Relaxed surfaces of YRbCs2FH5 (I4mm)

Miller indices refer to the conventional cell with roughly a = 6.9 Å, c = 9.8 Å. A slab's termination, or an adsorbate's site, needn't be the most stable one. Unless it was free, the lattice is the bulk crystal's, which may come from another functional.

A (101) slab (12 Cs, 6 F, 30 H, 6 Rb and 6 Y atoms), relaxed in r2SCAN with the first 24 atoms held:
60
Lattice="6.9193 0 0 -0.0002 11.9845 0 0 0 33.3287" pbc="T T F"
Cs 3.461 1.996 12.449
Cs 0.002 7.989 12.449
Rb 3.489 5.975 13.84
Rb 0.029 11.968 13.84
Cs 0.002 3.994 15.274
Cs 3.461 9.986 15.274
H 2.001 1.072 15.379
H 5.012 1.101 15.421
H 3.532 3.723 15.379
H 1.552 7.093 15.421
H 5.461 7.064 15.379
H 0.072 9.715 15.379
Y 3.46 1.997 16.688
Y 0 7.99 16.688
H 3.532 0.188 17.879
H 5.063 2.839 17.879
F 1.953 2.867 17.918
H 0.072 6.18 17.879
H 1.603 8.832 17.879
F 5.413 8.859 17.918
Cs 0.002 -0.001 18.099
Cs 3.461 5.991 18.099
Rb 0.029 3.978 19.489
Rb 3.488 9.97 19.489
Rb 2.912 2.272 8.561
H 1.103 4.481 9.199
H 3.586 11.732 9.649
H 5.087 3.252 9.815
Cs 3.523 6.271 9.843
Cs 6.849 11.343 9.77
H 1.868 8.92 9.995
H 5.036 8.932 10.036
H 1.071 2.01 10.468
Y 6.888 3.836 10.949
Y 3.419 10.009 11.035
F 5.615 5.364 11.803
H 1.654 4.721 12.076
F 1.933 10.974 12.228
H 5.007 10.855 12.268
H 3.43 8.326 12.416
H 6.487 2.588 12.649
Cs 3.451 1.999 20.734
H 0.273 1.676 21.043
H 2.042 4.946 21.009
H 3.633 7.616 21.009
H 4.974 4.887 21.141
Cs 6.885 8.037 21.133
H 1.411 10.89 21.197
H 5.28 11.382 21.295
Y 3.448 5.905 22.347
Y 0.065 0.071 22.511
F 1.836 6.904 23.277
Cs 0.037 4.327 23.409
H 1.968 0.505 23.532
H 5.084 6.755 23.451
Cs 3.391 9.61 23.458
H 3.341 4.106 23.624
H 6.527 10.263 23.618
F 5.942 1.472 23.775
Rb 3.674 1.866 24.973

A (110) slab (12 Cs, 6 F, 30 H, 6 Rb and 6 Y atoms), relaxed in r2SCAN with the first 28 atoms held:
60
Lattice="9.7855 0 0 0 9.7852 0 0 0 31.0578" pbc="T T F"
H 4.995 0 12.801
H 0.103 4.893 12.801
Cs 2.449 2.446 13.083
Cs 7.342 2.446 13.083
Cs 2.449 7.339 13.083
Cs 7.342 7.339 13.083
H 0.103 0 13.364
H 4.995 4.893 13.364
Y 0 0 15.529
H 2.196 0 15.529
Rb 4.934 0 15.529
F 7.655 0 15.529
H 0.103 2.165 15.529
H 4.995 2.728 15.529
Rb 0.041 4.893 15.529
F 2.762 4.893 15.529
Y 4.893 4.893 15.529
H 7.088 4.893 15.529
H 4.995 7.057 15.529
H 0.103 7.621 15.529
H 0.103 0 17.694
H 4.995 4.893 17.694
Cs 2.449 2.446 17.975
Cs 7.342 2.446 17.975
Cs 2.449 7.339 17.975
Cs 7.342 7.339 17.975
H 4.995 0 18.257
H 0.103 4.893 18.257
H 0.044 5.496 8.511
H 4.937 9.181 8.511
Cs 2.459 7.344 8.702
Cs 7.351 7.334 8.702
Y 9.78 4.933 10.628
Y 4.887 9.745 10.628
Rb 0.048 0.181 10.685
Rb 4.941 4.712 10.685
H 2.196 5.118 10.667
F 7.642 5.152 10.69
F 2.749 9.526 10.69
H 7.088 9.56 10.667
H 0.083 7.145 10.782
H 4.976 7.533 10.782
H 4.938 2.084 10.863
H 0.045 2.808 10.863
H 0.045 6.977 20.194
H 4.938 7.701 20.194
H 4.976 2.252 20.276
H 0.083 2.641 20.276
Y 4.887 0.041 20.43
H 7.088 0.225 20.391
F 2.749 0.259 20.368
F 7.642 4.633 20.368
H 2.196 4.667 20.391
Y 9.78 4.852 20.43
Rb 4.941 5.073 20.372
Rb 0.048 9.605 20.372
Cs 2.459 2.441 22.356
Cs 7.351 2.451 22.356
H 4.937 0.604 22.547
H 0.044 4.289 22.547

A (101) slab (6 Cs, 3 F, 15 H, 3 Rb and 3 Y atoms), relaxed in r2SCAN with the first 12 atoms held:
30
Lattice="6.9193 0 0 3.4597 5.9922 0 0 0 31.9385" pbc="T T F"
Cs 6.921 3.996 12.449
Rb 0.029 0.017 13.84
Cs 3.461 1.998 15.274
H 6.992 2.269 15.379
H 5.461 4.92 15.379
H 8.472 4.891 15.421
Y 6.919 3.995 16.688
F 5.413 3.125 17.918
H 8.522 3.153 17.879
H 6.992 5.804 17.879
Cs 0.002 0.001 18.099
Rb 3.489 2.014 19.489
Rb 6.903 3.986 8.024
H 3.566 0.199 9.527
H 1.955 2.988 9.527
H 5.076 2.931 9.648
Cs 10.345 5.972 9.91
Y 3.431 1.981 10.802
F 1.862 1.075 11.925
H 5.005 1.106 12.013
H 3.461 3.782 12.013
H 5.542 0.867 20.829
H 3.522 4.366 20.829
H 1.553 0.896 21.024
Cs 6.911 3.99 21.211
Y 10.351 5.976 22.304
F 8.737 5.044 23.258
H 6.91 1.84 23.388
H 5.049 5.064 23.388
Cs 3.352 1.935 23.64

A (100) slab (6 Cs, 3 F, 15 H, 3 Rb and 3 Y atoms), relaxed in r2SCAN:
30
Lattice="6.9192 0 0 0 9.7855 0 0 0 26.3604" pbc="T T F"
H 1.807 9.77 8.573
H 5.112 9.77 8.573
Y 0 0.007 9.695
Rb 0 4.823 9.75
H 0 7.564 9.847
F 0 2.147 9.929
Cs 3.46 7.663 9.888
Cs 3.46 2.073 9.967
H 1.427 9.686 11.367
H 5.492 9.686 11.367
H 1.959 4.767 11.599
H 4.96 4.767 11.599
Cs 0 2.285 13.18
H 3.46 2.669 13.18
Y 3.46 4.868 13.18
F 3.46 7 13.18
Cs 0 7.427 13.18
Rb 3.46 9.709 13.18
H 1.959 4.767 14.762
H 4.96 4.767 14.762
H 1.427 9.686 14.993
H 5.492 9.686 14.993
F 0 2.147 16.431
Cs 3.46 2.073 16.393
H 0 7.564 16.514
Cs 3.46 7.663 16.472
Rb 0 4.823 16.61
Y 0 0.007 16.665
H 1.807 9.77 17.787
H 5.112 9.77 17.787

A (112) slab (6 Cs, 3 F, 15 H, 3 Rb and 3 Y atoms), relaxed in r2SCAN with the first 12 atoms held:
30
Lattice="6.9193 0 0 0 9.7852 0 0 0 26.4089" pbc="T T F"
F 5.413 0 11.3
H 2.001 4.893 11.65
H 5.012 4.893 11.7
Rb 3.488 0 13.224
H 3.532 2.728 13.18
H 3.532 7.057 13.18
Cs 0.002 2.446 13.251
Y 3.459 4.893 13.253
Cs 0.002 7.339 13.251
H 5.062 4.893 14.711
F 1.953 4.893 14.759
H 5.461 0 15.109
H 5.247 0 8.449
H 1.847 0 8.634
Y 0.02 0 9.753
Rb 0.027 4.893 9.773
Cs 3.503 2.065 9.911
Cs 3.503 7.72 9.911
H 0.118 2.187 9.962
H 0.118 7.598 9.962
H 1.472 0 11.428
H 1.495 0 15.151
Cs 3.448 2.047 16.568
H 0.035 2.187 16.572
Rb 0.051 4.893 16.624
H 0.035 7.599 16.572
Cs 3.448 7.739 16.568
Y 6.89 0 16.777
F 5.112 0 17.899
H 1.75 0 17.953
